Relaxed structures from a DFT study of the reaction O-SiHCl2* + H2O → O-SiHCl(OH)* + HCl (co-reactant's ligand exchange; following O-H* + SiHCl3 → O-SiHCl2* + HCl; the grafted Si is bonded to one O of the surface) on amorphous InGaZnO4 with 6.9 OH per nm²

They can include metastable forms and reference structures, such as a clean host or a free molecule. Learned potentials proposed many of the starting structures, and made any amorphous part.

A slab (Cl2Ga12H16In12O56SiZn12), relaxed in r2SCAN+rVV10 with the first 49 atoms held:
111
Lattice="10.829 0 0 0.3179 10.7511 0 0 0 27.5" pbc="T T F"
H 6.159 1.301 6.038
H 9.985 6.903 6
O 6.706 1.677 6.732
H 1.831 8.44 6.737
O 10.09 6.826 6.95
O 8.868 9.608 7.05
H 6.772 5.285 7.134
O 2.513 8.651 7.381
H 3.297 10.146 7.561
Zn 3.717 7.121 7.902
Zn 6.086 3.032 8.03
O 6.423 4.947 7.963
O 2.601 5.678 8.016
In 7.698 0.346 8.124
Zn 0.766 6.134 8.088
Ga 9.493 8.29 8.071
O 3.888 10.652 8.162
O 5.386 7.717 8.442
O 4.489 2.702 9.114
O 0.259 7.92 9.051
O 1.716 3.176 9.243
Zn 1.709 9.127 9.236
Ga 4.83 9.322 9.173
O 7.258 2.042 9.269
In 2.622 1.39 9.402
H 9.552 5.044 9.396
O 10.501 5.272 9.447
O 6.345 10.305 9.376
O 8.415 7.617 9.45
In 3.377 4.463 9.578
In 6.727 6.307 9.645
O 9.246 10.389 9.787
O 0.994 0.127 9.881
O 3.435 8.629 10.243
In 5.629 1.426 10.6
O 8.09 4.944 10.619
O 4.987 5.459 10.582
Ga 10.218 0.599 10.681
O 9.913 2.411 10.734
Zn 8.079 2.971 10.749
In 10.23 7.105 10.838
In 7.68 9.351 10.783
In 0.573 3.853 10.89
O 3.678 0.929 11.12
O 2.184 5.177 11.183
Zn 4.381 7.154 11.381
O 6.287 7.765 11.385
O 6.467 2.804 11.964
Zn 2.419 8.977 11.968
O 0.558 8.514 11.881
O 6.592 0.077 11.965
O 1.537 2.364 12.125
O 10.395 5.543 12.211
Zn 5.653 4.557 12.309
Ga 8.671 4.985 12.433
O 9.959 0.349 12.523
O 8.757 8.316 12.475
Ga 2.903 1.196 12.865
O 3.316 7.315 12.911
Ga 7.094 7.539 13.07
Ga 10.273 9.344 13.088
O 8.92 3.332 13.228
O 7.175 5.718 13.219
In 2.313 5.42 13.277
O 3.059 10.102 13.324
In 10.75 2.185 13.458
In 6.555 1.263 13.593
O 4.23 4.546 13.658
O 4.471 1.634 13.85
O 6.03 8.471 14.222
Zn 4.119 8.611 14.153
O 1.617 1.325 14.451
O 0.986 4.062 14.54
Ga 4.721 3.212 14.803
O 1.326 6.592 14.805
O 10.807 9.616 14.832
O 7.463 0.002 15.017
O 6.61 2.936 14.994
Ga 8.404 3.38 15.033
Zn 1.899 10.283 15.151
H 1.868 7.27 15.262
O 9.731 2.12 15.444
O 9.112 4.955 15.645
Ga 7.005 9.205 15.614
Zn 9.224 0.321 15.735
O 2.912 8.684 15.725
Ga 0.251 5.349 15.767
O 8.347 7.969 15.79
In 1.573 2.57 16.089
O 3.668 3.006 16.317
Zn 10.331 8.465 16.304
Cl 5.093 5.91 16.47
H 3.384 8.752 16.561
Ga 8.62 6.399 16.691
H 4.01 2.243 16.877
O 1.47 0.664 17.036
O 10.438 6.705 16.983
O 5.891 9.468 17.039
O 0.933 4.238 17.186
O 10.068 10.123 17.374
H 4.671 0.144 17.522
H 0.662 0.408 17.51
H 3.177 0.584 17.707
H 6.038 8.814 17.728
O 4.099 0.893 17.795
H 0.501 4.289 18.042
O 7.541 6.167 18.124
H 9.442 10.078 18.102
Si 6.127 5.438 18.2
Cl 6.343 3.411 18.317
H 5.321 5.889 19.342

A slab (Cl2Ga12H16In12O56SiZn12), relaxed in r2SCAN+rVV10 with the first 49 atoms held:
111
Lattice="10.829 0 0 0.3179 10.7511 0 0 0 27.5" pbc="T T F"
H 6.159 1.301 6.038
H 9.985 6.903 6
O 6.706 1.677 6.732
H 1.831 8.44 6.737
O 10.09 6.826 6.95
O 8.868 9.608 7.05
H 6.772 5.285 7.134
O 2.513 8.651 7.381
H 3.297 10.146 7.561
Zn 3.717 7.121 7.902
Zn 6.086 3.032 8.03
O 6.423 4.947 7.963
O 2.601 5.678 8.016
In 7.698 0.346 8.124
Zn 0.766 6.134 8.088
Ga 9.493 8.29 8.071
O 3.888 10.652 8.162
O 5.386 7.717 8.442
O 4.489 2.702 9.114
O 0.259 7.92 9.051
O 1.716 3.176 9.243
Zn 1.709 9.127 9.236
Ga 4.83 9.322 9.173
O 7.258 2.042 9.269
In 2.622 1.39 9.402
H 9.552 5.044 9.396
O 10.501 5.272 9.447
O 6.345 10.305 9.376
O 8.415 7.617 9.45
In 3.377 4.463 9.578
In 6.727 6.307 9.645
O 9.246 10.389 9.787
O 0.994 0.127 9.881
O 3.435 8.629 10.243
In 5.629 1.426 10.6
O 8.09 4.944 10.619
O 4.987 5.459 10.582
Ga 10.218 0.599 10.681
O 9.913 2.411 10.734
Zn 8.079 2.971 10.749
In 10.23 7.105 10.838
In 7.68 9.351 10.783
In 0.573 3.853 10.89
O 3.678 0.929 11.12
O 2.184 5.177 11.183
Zn 4.381 7.154 11.381
O 6.287 7.765 11.385
O 6.467 2.804 11.964
Zn 2.419 8.977 11.968
O 0.56 8.509 11.88
O 6.594 0.081 11.965
O 1.54 2.364 12.12
O 10.395 5.538 12.212
Zn 5.666 4.568 12.293
Ga 8.673 4.979 12.436
O 9.962 0.347 12.521
O 8.761 8.317 12.464
Ga 2.901 1.191 12.867
O 3.314 7.312 12.911
Ga 7.103 7.544 13.072
Ga 10.277 9.342 13.09
O 8.911 3.315 13.224
O 7.18 5.719 13.221
In 2.313 5.415 13.277
O 3.055 10.103 13.322
In 10.754 2.175 13.45
In 6.564 1.269 13.591
O 4.243 4.554 13.637
O 4.47 1.629 13.871
O 6.023 8.501 14.191
Zn 4.109 8.618 14.151
O 1.635 1.332 14.448
O 0.957 4.054 14.539
Ga 4.727 3.217 14.776
O 1.36 6.57 14.826
O 10.808 9.607 14.828
O 7.476 0.029 15.022
O 6.605 2.94 15.031
Ga 8.409 3.362 15.03
Zn 1.883 10.29 15.18
H 1.883 7.276 15.264
O 9.747 2.113 15.453
O 9.113 4.933 15.64
Ga 7.01 9.22 15.581
O 8.323 7.944 15.687
O 2.905 8.686 15.72
Zn 9.234 0.314 15.792
Ga 0.253 5.348 15.766
In 1.481 2.533 16.107
O 3.611 3.047 16.265
Cl 5.01 6.077 16.346
Zn 10.321 8.472 16.318
Ga 8.59 6.4 16.623
H 3.359 8.736 16.569
O 1.402 0.644 17.008
H 3.827 3.635 16.999
O 10.402 6.697 16.964
O 5.95 9.391 17.066
O 0.979 4.26 17.201
H 5.636 10.296 17.172
O 10.019 10.082 17.395
H 0.625 0.379 17.525
H 0.515 4.312 18.041
O 7.489 6.151 18.047
H 9.317 9.877 18.048
Si 5.921 5.938 18.194
H 7.149 9.195 18.383
Cl 5.496 4.042 18.876
O 7.945 9.125 18.954
H 5.284 6.891 19.11
H 8.032 8.182 19.128

A slab (Cl2Ga12H16In12O56SiZn12), relaxed in r2SCAN+rVV10 with the first 49 atoms held:
111
Lattice="10.829 0 0 0.3179 10.7511 0 0 0 27.5" pbc="T T F"
H 6.159 1.301 6.038
H 9.985 6.903 6
O 6.706 1.677 6.732
H 1.832 8.44 6.737
O 10.09 6.826 6.95
O 8.868 9.608 7.05
H 6.772 5.285 7.134
O 2.513 8.651 7.381
H 3.297 10.146 7.561
Zn 3.717 7.121 7.902
Zn 6.086 3.032 8.03
O 6.423 4.947 7.963
O 2.601 5.678 8.016
In 7.698 0.346 8.124
Zn 0.766 6.134 8.088
Ga 9.493 8.29 8.071
O 3.888 10.652 8.162
O 5.386 7.717 8.442
O 4.489 2.702 9.114
O 0.259 7.92 9.051
O 1.716 3.176 9.243
Zn 1.709 9.127 9.236
Ga 4.83 9.322 9.173
O 7.258 2.042 9.269
In 2.622 1.39 9.402
H 9.552 5.044 9.396
O 10.501 5.272 9.447
O 8.415 7.617 9.45
O 6.345 10.305 9.376
In 3.377 4.463 9.578
In 6.727 6.307 9.645
O 9.246 10.39 9.787
O 0.994 0.127 9.881
O 3.435 8.628 10.243
In 5.629 1.426 10.6
O 8.09 4.944 10.619
O 4.987 5.459 10.582
Ga 10.218 0.599 10.681
O 9.913 2.411 10.734
Zn 8.079 2.971 10.749
In 10.23 7.105 10.838
In 7.68 9.351 10.783
In 0.573 3.853 10.89
O 3.678 0.929 11.12
O 2.184 5.177 11.183
Zn 4.381 7.154 11.381
O 6.286 7.765 11.385
O 6.467 2.804 11.964
Zn 2.419 8.978 11.968
O 0.56 8.511 11.883
O 6.602 0.084 11.967
O 1.534 2.36 12.131
O 10.397 5.541 12.21
Zn 5.658 4.56 12.296
Ga 8.672 4.987 12.433
O 9.957 0.343 12.523
O 8.761 8.31 12.474
Ga 2.897 1.196 12.864
O 3.311 7.32 12.908
Ga 7.094 7.542 13.068
Ga 10.274 9.339 13.09
O 8.907 3.322 13.211
O 7.174 5.719 13.214
In 2.304 5.434 13.275
O 3.051 10.11 13.321
In 10.737 2.18 13.449
In 6.54 1.255 13.607
O 4.226 4.558 13.636
O 4.458 1.645 13.858
O 6.027 8.487 14.188
Zn 4.114 8.605 14.167
O 1.587 1.315 14.468
O 0.97 4.076 14.524
Ga 4.721 3.236 14.784
O 1.316 6.61 14.803
O 10.789 9.615 14.841
O 6.6 2.944 15.018
Ga 8.396 3.393 15.015
O 7.42 0.015 15.067
Zn 1.903 10.268 15.136
H 1.86 7.274 15.278
O 9.719 2.13 15.444
O 9.099 4.993 15.565
Zn 9.202 0.324 15.726
Ga 0.219 5.376 15.743
O 2.909 8.699 15.736
Ga 6.902 9.226 15.652
O 8.271 8.012 15.872
In 1.53 2.596 16.074
O 3.633 3.071 16.284
Cl 5.041 6.01 16.34
Zn 10.269 8.484 16.326
H 3.488 8.807 16.506
Ga 8.564 6.39 16.666
H 3.997 2.418 16.925
O 5.629 9.326 16.929
O 10.382 6.711 16.971
O 1.531 0.734 17.107
O 0.892 4.264 17.165
H 5.418 10.216 17.249
O 10.102 10.166 17.378
H 0.712 0.443 17.539
H 3.066 0.729 17.804
O 4.028 0.951 17.935
H 0.49 4.349 18.033
O 7.499 5.914 18.041
H 9.488 10.134 18.117
Si 5.917 5.872 18.202
H 4.144 1.128 18.872
Cl 5.37 4.069 19.029
H 5.353 6.922 19.057

A slab (ClGa12H15In12O56SiZn12), relaxed in r2SCAN+rVV10 with the first 49 atoms held:
109
Lattice="10.829 0 0 0.3179 10.7511 0 0 0 27.5" pbc="T T F"
H 6.159 1.301 6.038
H 9.985 6.903 6
O 6.706 1.677 6.732
H 1.831 8.44 6.737
O 10.09 6.826 6.95
O 8.868 9.608 7.05
H 6.772 5.285 7.134
O 2.513 8.651 7.381
H 3.297 10.146 7.561
Zn 3.717 7.121 7.902
Zn 6.086 3.032 8.03
O 6.423 4.947 7.963
O 2.601 5.678 8.016
In 7.698 0.346 8.124
Zn 0.766 6.134 8.088
Ga 9.493 8.29 8.071
O 3.888 10.652 8.162
O 5.386 7.717 8.442
O 4.489 2.702 9.114
O 0.259 7.92 9.051
O 1.716 3.176 9.243
Zn 1.709 9.127 9.236
Ga 4.83 9.322 9.173
O 7.258 2.042 9.269
In 2.622 1.39 9.402
H 9.552 5.044 9.396
O 10.501 5.272 9.447
O 6.345 10.305 9.376
O 8.415 7.617 9.45
In 3.377 4.463 9.578
In 6.727 6.307 9.645
O 9.246 10.389 9.787
O 0.994 0.127 9.881
O 3.435 8.629 10.243
In 5.629 1.426 10.6
O 8.09 4.944 10.619
O 4.987 5.459 10.582
Ga 10.218 0.599 10.681
O 9.913 2.411 10.734
Zn 8.079 2.971 10.749
In 10.23 7.105 10.838
In 7.68 9.351 10.783
In 0.573 3.853 10.89
O 3.678 0.929 11.12
O 2.184 5.177 11.183
Zn 4.381 7.154 11.381
O 6.287 7.765 11.385
O 6.467 2.804 11.964
Zn 2.419 8.977 11.968
O 0.556 8.512 11.885
O 6.591 0.079 11.969
O 1.541 2.357 12.114
O 10.396 5.539 12.208
Zn 5.668 4.568 12.288
Ga 8.676 4.981 12.436
O 9.963 0.345 12.525
O 8.753 8.315 12.483
Ga 2.9 1.186 12.87
O 3.313 7.316 12.908
Ga 7.088 7.535 13.066
Ga 10.273 9.341 13.096
O 8.906 3.308 13.206
O 7.178 5.714 13.215
In 2.314 5.423 13.274
O 3.061 10.099 13.325
In 10.754 2.187 13.443
In 6.553 1.272 13.594
O 4.246 4.565 13.628
O 4.461 1.639 13.886
O 6.023 8.467 14.21
Zn 4.101 8.601 14.175
O 1.621 1.323 14.444
O 0.97 4.057 14.518
Ga 4.731 3.237 14.775
O 1.319 6.595 14.79
O 10.772 9.601 14.851
O 7.462 0.023 15.027
O 6.609 2.944 15.021
Ga 8.408 3.385 15.015
H 1.849 7.285 15.249
Zn 1.875 10.288 15.187
O 9.741 2.133 15.449
O 9.124 4.982 15.542
Ga 6.965 9.235 15.6
Zn 9.236 0.327 15.74
Ga 0.235 5.362 15.732
O 2.864 8.673 15.716
O 8.261 7.982 15.904
In 1.501 2.547 16.091
O 3.616 3.125 16.277
Zn 10.26 8.462 16.341
Cl 4.865 6.045 16.501
H 3.326 8.726 16.56
Ga 8.568 6.343 16.677
H 3.678 3.938 16.799
O 5.739 9.525 16.934
O 1.421 0.663 17.004
O 10.387 6.684 16.971
H 5.624 10.457 17.139
O 0.974 4.276 17.164
O 10.02 10.126 17.395
H 0.646 0.413 17.529
H 0.551 4.36 18.023
O 7.454 5.765 17.958
H 9.378 10.075 18.108
H 5.738 8.457 18.194
Si 5.956 6.211 18.311
O 5.74 7.708 18.845
H 5.359 5.259 19.257

A slab (ClGa12H15In12O56SiZn12), relaxed in r2SCAN+rVV10 with the first 49 atoms held:
109
Lattice="10.829 0 0 0.3179 10.7511 0 0 0 27.5" pbc="T T F"
H 6.159 1.301 6.038
H 9.985 6.903 6
O 6.706 1.677 6.732
H 1.831 8.44 6.737
O 10.09 6.826 6.95
O 8.868 9.608 7.05
H 6.772 5.285 7.134
O 2.513 8.651 7.381
H 3.297 10.146 7.561
Zn 3.717 7.121 7.902
Zn 6.086 3.032 8.03
O 6.423 4.947 7.963
O 2.601 5.678 8.016
In 7.698 0.346 8.124
Zn 0.766 6.134 8.088
Ga 9.493 8.29 8.071
O 3.888 10.652 8.162
O 5.386 7.717 8.442
O 4.489 2.702 9.114
O 0.259 7.92 9.051
O 1.716 3.176 9.243
Zn 1.709 9.127 9.236
Ga 4.83 9.322 9.173
O 7.258 2.042 9.269
In 2.622 1.39 9.402
H 9.552 5.044 9.396
O 10.501 5.272 9.447
O 6.345 10.305 9.376
O 8.415 7.617 9.45
In 3.377 4.463 9.578
In 6.727 6.307 9.645
O 9.246 10.389 9.787
O 0.994 0.127 9.881
O 3.435 8.629 10.243
In 5.629 1.426 10.6
O 8.09 4.944 10.619
O 4.987 5.459 10.582
Ga 10.218 0.599 10.681
O 9.913 2.411 10.734
Zn 8.079 2.971 10.749
In 10.23 7.105 10.838
In 7.68 9.351 10.783
In 0.573 3.853 10.89
O 3.678 0.929 11.12
O 2.184 5.177 11.183
Zn 4.381 7.154 11.381
O 6.287 7.765 11.385
O 6.467 2.804 11.964
Zn 2.419 8.977 11.968
O 0.556 8.509 11.887
O 6.602 0.085 11.966
O 1.535 2.353 12.113
O 10.397 5.537 12.21
Zn 5.668 4.571 12.278
Ga 8.675 4.986 12.434
O 9.961 0.343 12.525
O 8.756 8.311 12.483
Ga 2.892 1.184 12.863
O 3.313 7.322 12.907
Ga 7.087 7.539 13.067
Ga 10.276 9.34 13.099
O 8.895 3.305 13.197
O 7.174 5.713 13.211
In 2.303 5.439 13.275
O 3.052 10.106 13.321
In 10.755 2.18 13.446
In 6.556 1.262 13.601
O 4.232 4.567 13.605
O 4.475 1.646 13.84
O 6.022 8.466 14.203
Zn 4.102 8.618 14.174
O 1.622 1.331 14.454
O 0.969 4.066 14.524
Ga 4.693 3.237 14.74
O 1.32 6.61 14.8
O 10.767 9.611 14.855
O 7.432 0.023 15.049
Ga 8.417 3.401 14.999
O 6.595 2.963 15.102
Zn 1.883 10.294 15.206
H 1.859 7.284 15.271
O 9.726 2.135 15.444
O 9.112 5.012 15.51
Ga 6.899 9.238 15.643
Zn 9.212 0.326 15.734
Ga 0.231 5.375 15.735
O 2.889 8.689 15.731
O 8.236 8.015 15.95
In 1.483 2.556 16.107
O 3.598 3.045 16.231
Zn 10.246 8.485 16.352
Cl 4.987 6.11 16.493
H 3.431 8.809 16.524
Ga 8.562 6.366 16.671
H 6.271 3.212 16.941
O 5.59 9.534 16.861
O 1.401 0.673 17.019
O 10.378 6.701 16.965
H 4.052 3.249 17.062
H 5.532 10.46 17.113
O 0.901 4.264 17.173
O 10.012 10.152 17.401
H 0.617 0.419 17.528
O 5.886 3.559 17.774
H 0.46 4.344 18.023
Si 6.038 5.17 18.027
O 7.54 5.702 17.993
H 9.358 10.099 18.103
H 5.357 5.448 19.296

A slab (ClGa12H15In12O56SiZn12), relaxed in r2SCAN+rVV10 with the first 49 atoms held:
109
Lattice="10.829 0 0 0.3179 10.7511 0 0 0 27.5" pbc="T T F"
H 6.159 1.301 6.038
H 9.985 6.903 6
O 6.706 1.677 6.732
H 1.832 8.44 6.737
O 10.09 6.826 6.95
O 8.868 9.608 7.05
H 6.772 5.285 7.134
O 2.513 8.651 7.381
H 3.297 10.146 7.561
Zn 3.717 7.121 7.902
Zn 6.086 3.032 8.03
O 6.423 4.947 7.963
O 2.601 5.678 8.016
In 7.698 0.346 8.124
Zn 0.766 6.134 8.088
Ga 9.493 8.29 8.071
O 3.888 10.652 8.162
O 5.386 7.717 8.442
O 4.489 2.702 9.114
O 0.259 7.92 9.051
O 1.716 3.176 9.243
Zn 1.709 9.127 9.236
Ga 4.83 9.322 9.173
O 7.258 2.042 9.269
In 2.622 1.39 9.402
H 9.552 5.044 9.396
O 10.501 5.272 9.447
O 8.415 7.617 9.45
O 6.345 10.305 9.376
In 3.377 4.463 9.578
In 6.727 6.307 9.645
O 9.246 10.39 9.787
O 0.994 0.127 9.881
O 3.435 8.628 10.243
In 5.629 1.426 10.6
O 8.09 4.944 10.619
O 4.987 5.459 10.582
Ga 10.218 0.599 10.681
O 9.913 2.411 10.734
Zn 8.079 2.971 10.749
In 10.23 7.105 10.838
In 7.68 9.351 10.783
In 0.573 3.853 10.89
O 3.678 0.929 11.12
O 2.184 5.177 11.183
Zn 4.381 7.154 11.381
O 6.286 7.765 11.385
O 6.467 2.804 11.964
Zn 2.419 8.978 11.968
O 0.558 8.512 11.882
O 6.58 0.075 11.962
O 1.55 2.359 12.117
O 10.394 5.534 12.207
Zn 5.668 4.576 12.293
Ga 8.676 4.975 12.44
O 9.975 0.346 12.527
O 8.756 8.322 12.474
Ga 2.906 1.179 12.871
O 3.306 7.308 12.903
Ga 7.097 7.542 13.072
Ga 10.278 9.342 13.097
O 8.905 3.291 13.197
O 7.179 5.718 13.215
In 2.311 5.417 13.28
O 3.066 10.09 13.336
In 10.77 2.184 13.449
In 6.577 1.29 13.569
O 4.263 4.591 13.661
O 4.477 1.638 13.867
O 6.018 8.476 14.221
Zn 4.101 8.582 14.168
O 1.644 1.323 14.454
O 0.978 4.052 14.523
Ga 4.741 3.225 14.766
O 1.284 6.592 14.781
O 10.809 9.598 14.846
O 7.542 0.039 14.941
O 6.615 2.941 15.024
Ga 8.415 3.363 15.009
H 1.818 7.304 15.208
Zn 1.902 10.285 15.207
O 9.764 2.137 15.452
O 9.123 4.97 15.498
Ga 7.048 9.268 15.537
Zn 9.288 0.327 15.734
Ga 0.218 5.355 15.737
O 8.32 7.966 15.7
O 2.852 8.625 15.695
In 1.527 2.561 16.095
O 3.638 3.109 16.263
Zn 10.271 8.436 16.305
Ga 8.508 6.355 16.56
H 3.221 8.455 16.57
O 1.429 0.669 17.006
H 3.846 3.725 16.983
O 10.319 6.666 16.973
O 6.081 9.577 17.056
H 5.721 10.465 17.127
O 0.953 4.275 17.161
H 5.289 8.261 17.437
O 9.994 10.087 17.377
H 0.669 0.423 17.552
O 4.915 7.343 17.572
O 7.195 5.839 17.658
H 0.586 4.387 18.041
H 9.318 10.044 18.06
Si 5.88 6.352 18.415
Cl 4.704 4.683 18.826
H 6.226 6.911 19.735

A slab (ClGa12H15In12O56SiZn12), relaxed in r2SCAN+rVV10 with the first 49 atoms held:
109
Lattice="10.829 0 0 0.3179 10.7511 0 0 0 27.5" pbc="T T F"
H 6.159 1.301 6.038
H 9.985 6.903 6
O 6.706 1.677 6.732
H 1.831 8.44 6.737
O 10.09 6.826 6.95
O 8.868 9.608 7.05
H 6.772 5.285 7.134
O 2.513 8.651 7.381
H 3.297 10.146 7.561
Zn 3.717 7.121 7.902
Zn 6.086 3.032 8.03
O 6.423 4.947 7.963
O 2.601 5.678 8.016
In 7.698 0.346 8.124
Zn 0.766 6.134 8.088
Ga 9.493 8.29 8.071
O 3.888 10.652 8.162
O 5.386 7.717 8.442
O 4.489 2.702 9.114
O 0.259 7.92 9.051
O 1.716 3.176 9.243
Zn 1.709 9.127 9.236
Ga 4.83 9.322 9.173
O 7.258 2.042 9.269
In 2.622 1.39 9.402
H 9.552 5.044 9.396
O 10.501 5.272 9.447
O 6.345 10.305 9.376
O 8.415 7.617 9.45
In 3.377 4.463 9.578
In 6.727 6.307 9.645
O 9.246 10.389 9.787
O 0.994 0.127 9.881
O 3.435 8.629 10.243
In 5.629 1.426 10.6
O 8.09 4.944 10.619
O 4.987 5.459 10.582
Ga 10.218 0.599 10.681
O 9.913 2.411 10.734
Zn 8.079 2.971 10.749
In 10.23 7.105 10.838
In 7.68 9.351 10.783
In 0.573 3.853 10.89
O 3.678 0.929 11.12
O 2.184 5.177 11.183
Zn 4.381 7.154 11.381
O 6.287 7.765 11.385
O 6.467 2.804 11.964
Zn 2.419 8.977 11.968
O 0.559 8.507 11.886
O 6.564 0.064 11.978
O 1.546 2.369 12.116
O 10.396 5.54 12.211
Zn 5.654 4.551 12.285
Ga 8.678 4.97 12.437
O 9.961 0.338 12.522
O 8.756 8.31 12.474
Ga 2.911 1.208 12.877
O 3.306 7.316 12.906
Ga 7.104 7.521 13.057
Ga 10.275 9.336 13.095
O 8.915 3.299 13.203
O 7.18 5.699 13.221
In 2.312 5.416 13.278
O 3.086 10.108 13.311
In 10.758 2.176 13.437
In 6.52 1.273 13.598
O 4.265 4.611 13.66
O 4.454 1.717 13.874
Zn 4.106 8.629 14.147
O 6.003 8.321 14.269
O 1.61 1.3 14.436
O 0.976 4.05 14.524
Ga 4.754 3.295 14.846
O 1.353 6.578 14.838
O 10.793 9.587 14.845
O 6.63 2.909 15.032
Ga 8.42 3.361 15.012
O 7.776 10.734 14.981
Zn 1.894 10.269 15.193
H 1.885 7.26 15.299
O 9.749 2.109 15.446
H 5.22 5.9 15.365
O 9.136 4.959 15.54
Ga 6.95 9.216 15.602
Zn 9.221 0.302 15.709
O 2.931 8.678 15.739
Ga 0.247 5.341 15.753
O 8.295 7.983 15.819
In 1.482 2.515 16.092
O 5.246 5.3 16.125
O 3.59 2.987 16.279
Zn 10.272 8.452 16.331
H 3.475 8.841 16.523
Ga 8.564 6.355 16.615
O 5.684 9.481 16.874
O 1.394 0.63 17.005
H 3.781 3.549 17.043
O 10.37 6.672 16.979
H 5.632 10.4 17.15
O 0.955 4.242 17.178
O 9.995 10.114 17.378
H 0.603 0.375 17.503
Si 5.709 5.826 17.622
O 7.292 5.879 17.795
H 5.024 7.083 17.95
H 0.528 4.319 18.036
H 9.346 10.063 18.084
Cl 4.964 4.361 18.872
